Relaxed crystal structures

Mn2FeCo (P4/mmm), relaxed in r2SCAN:
{"group": "P4/mmm", "cell": {"a": 2.916, "c": 5.897}, "sites": [["Fe", "1a", 0, 0, 0], ["Co", "1b", 0, 0, 0.5], ["Mn", "2h", 0.5, 0.5, 0.2637]]}

FeCoIr2 (P4/mmm), relaxed in r2SCAN:
{"group": "P4/mmm", "cell": {"a": 2.748, "c": 6.927}, "sites": [["Fe", "1a", 0, 0, 0], ["Co", "1b", 0, 0, 0.5], ["Ir", "2h", 0.5, 0.5, 0.25]]}

FeCoIr2 (P2/m), relaxed in r2SCAN:
{"group": "P2/m", "cell": {"a": 4.617, "b": 2.681, "c": 4.481, "beta": 109.63}, "sites": [["Fe", "1a", 0, 0, 0], ["Co", "1e", 0.5, 0.5, 0], ["Ir", "1f", 0, 0.5, 0.5], ["Ir", "1g", 0.5, 0, 0.5]]}

FeCo2Ir5 (I4/mmm), relaxed in r2SCAN:
{"group": "I4/mmm", "cell": {"a": 5.345, "c": 7.429}, "sites": [["Fe", "2a", 0, 0, 0], ["Co", "4c", 0, 0.5, 0], ["Ir", "2b", 0, 0, 0.5], ["Ir", "8f", 0.25, 0.25, 0.25]]}

FeCo2Ir5 (Immm), relaxed in r2SCAN:
{"group": "Immm", "cell": {"a": 5.336, "b": 5.357, "c": 7.449}, "sites": [["Co", "2a", 0, 0, 0], ["Fe", "2b", 0, 0.5, 0.5], ["Ir", "2c", 0.5, 0.5, 0], ["Co", "2d", 0.5, 0, 0.5], ["Ir", "8k", 0.25, 0.25, 0.25]]}

FeCo2RhIr4 (I4/mmm), relaxed in r2SCAN:
{"group": "I4/mmm", "cell": {"a": 5.352, "c": 7.38}, "sites": [["Fe", "2a", 0, 0, 0], ["Co", "4c", 0, 0.5, 0], ["Rh", "2b", 0, 0, 0.5], ["Ir", "8f", 0.25, 0.25, 0.25]]}

FeCo2Ir5 (C2/m), relaxed in r2SCAN:
{"group": "C2/m", "cell": {"a": 9.254, "b": 5.349, "c": 5.296, "beta": 125.54}, "sites": [["Ir", "2a", 0, 0, 0], ["Fe", "2b", 0, 0.5, 0], ["Co", "4e", 0.25, 0.25, 0], ["Ir", "2c", 0, 0, 0.5], ["Ir", "2d", 0, 0.5, 0.5], ["Ir", "4f", 0.25, 0.25, 0.5]]}

FeCoIr2 (Pmma), relaxed in r2SCAN:
{"group": "Pmma", "cell": {"a": 8.419, "b": 2.67, "c": 4.632}, "sites": [["Fe", "2e", 0.25, 0, 0.3289], ["Co", "2f", 0.25, 0.5, 0.8371], ["Ir", "2a", 0, 0, 0], ["Ir", "2d", 0, 0.5, 0.5]]}

FeCoIr2 (Pmm2), relaxed in r2SCAN:
{"group": "Pmm2", "cell": {"a": 4.173, "b": 2.681, "c": 4.65}, "sites": [["Fe", "1a", 0, 0, 0], ["Co", "1b", 0, 0.5, 0.4904], ["Ir", "1c", 0.5, 0, 0.3303], ["Ir", "1d", 0.5, 0.5, 0.8256]]}

FeCoIr2 (P4mm), relaxed in r2SCAN:
{"group": "P4mm", "cell": {"a": 2.766, "c": 13.425}, "sites": [["Fe", "1a", 0, 0, 0], ["Co", "1b", 0.5, 0.5, 0.1084], ["Fe", "1a", 0, 0, 0.2181], ["Co", "1b", 0.5, 0.5, 0.3233], ["Ir", "1a", 0, 0, 0.4507], ["Ir", "1b", 0.5, 0.5, 0.5916], ["Ir", "1a", 0, 0, 0.7309], ["Ir", "1b", 0.5, 0.5, 0.8744]]}
